Relaxed crystal structures

LaMg5Ga2 (Immm), relaxed in r2SCAN:
{"group": "Immm", "cell": {"a": 4.365, "b": 8.179, "c": 10.327}, "sites": [["La", "2a", 0, 0, 0], ["Mg", "2d", 0.5, 0, 0.5], ["Mg", "8l", 0, 0.1823, 0.3441], ["Ga", "4j", 0.5, 0, 0.2317]]}

Mg3Zn2Ga3 (Cmcm), relaxed in r2SCAN:
{"group": "Cmcm", "cell": {"a": 4.194, "b": 9.978, "c": 13.857}, "sites": [["Mg", "4c", 0, 0.1485, 0.25], ["Mg", "8f", 0, 0.4246, 0.1158], ["Zn", "8f", 0, 0.2863, 0.6064], ["Ga", "4c", 0, 0.8666, 0.25], ["Ga", "8f", 0, 0.1148, 0.0402]]}

Mg3Zn2Ga3 (Pmmm), relaxed in r2SCAN:
{"group": "Pmmm", "cell": {"a": 4.06, "b": 4.137, "c": 8.302}, "sites": [["Mg", "2s", 0.5, 0, 0.2614], ["Mg", "1f", 0.5, 0.5, 0], ["Zn", "1h", 0.5, 0.5, 0.5], ["Zn", "1a", 0, 0, 0], ["Ga", "2r", 0, 0.5, 0.2512], ["Ga", "1c", 0, 0, 0.5]]}

KMg5Ga3 (Cmcm), relaxed in r2SCAN:
{"group": "Cmcm", "cell": {"a": 4.466, "b": 14.072, "c": 14.269}, "sites": [["K", "4c", 0, 0.1602, 0.25], ["Mg", "4a", 0, 0, 0], ["Mg", "8f", 0, 0.1972, 0.5665], ["Mg", "8f", 0, 0.4423, 0.1478], ["Ga", "4c", 0, 0.8812, 0.25], ["Ga", "8f", 0, 0.3897, 0.542]]}

Mg3ZnGa3 (C2/m), relaxed in r2SCAN:
{"group": "C2/m", "cell": {"a": 9.743, "b": 4.146, "c": 13.777, "beta": 107.99}, "sites": [["Mg", "4i", 0.0215, 0, 0.3737], ["Mg", "4i", 0.1063, 0, 0.9245], ["Mg", "4i", 0.2334, 0, 0.2264], ["Zn", "4i", 0.2669, 0, 0.6172], ["Ga", "4i", 0.3642, 0, 0.4559], ["Ga", "4i", 0.3878, 0, 0.9233], ["Ga", "4i", 0.4836, 0, 0.7728]]}

Mg3ZnGa3 (C2/m), relaxed in PBEsol:
{"group": "C2/m", "cell": {"a": 9.741, "b": 4.124, "c": 13.774, "beta": 107.99}, "sites": [["Mg", "4i", 0.0186, 0, 0.3733], ["Mg", "4i", 0.1073, 0, 0.9253], ["Mg", "4i", 0.233, 0, 0.227], ["Zn", "4i", 0.2689, 0, 0.6189], ["Ga", "4i", 0.3626, 0, 0.458], ["Ga", "4i", 0.3873, 0, 0.9233], ["Ga", "4i", 0.4857, 0, 0.7737]]}

NdMg4Ga2 (P42/mnm), relaxed in r2SCAN:
{"group": "P4_2/mnm", "cell": {"a": 8.417, "c": 4.377}, "sites": [["Nd", "2b", 0, 0, 0.5], ["Mg", "8i", 0.0943, 0.3363, 0], ["Ga", "4g", 0.204, 0.796, 0]]}
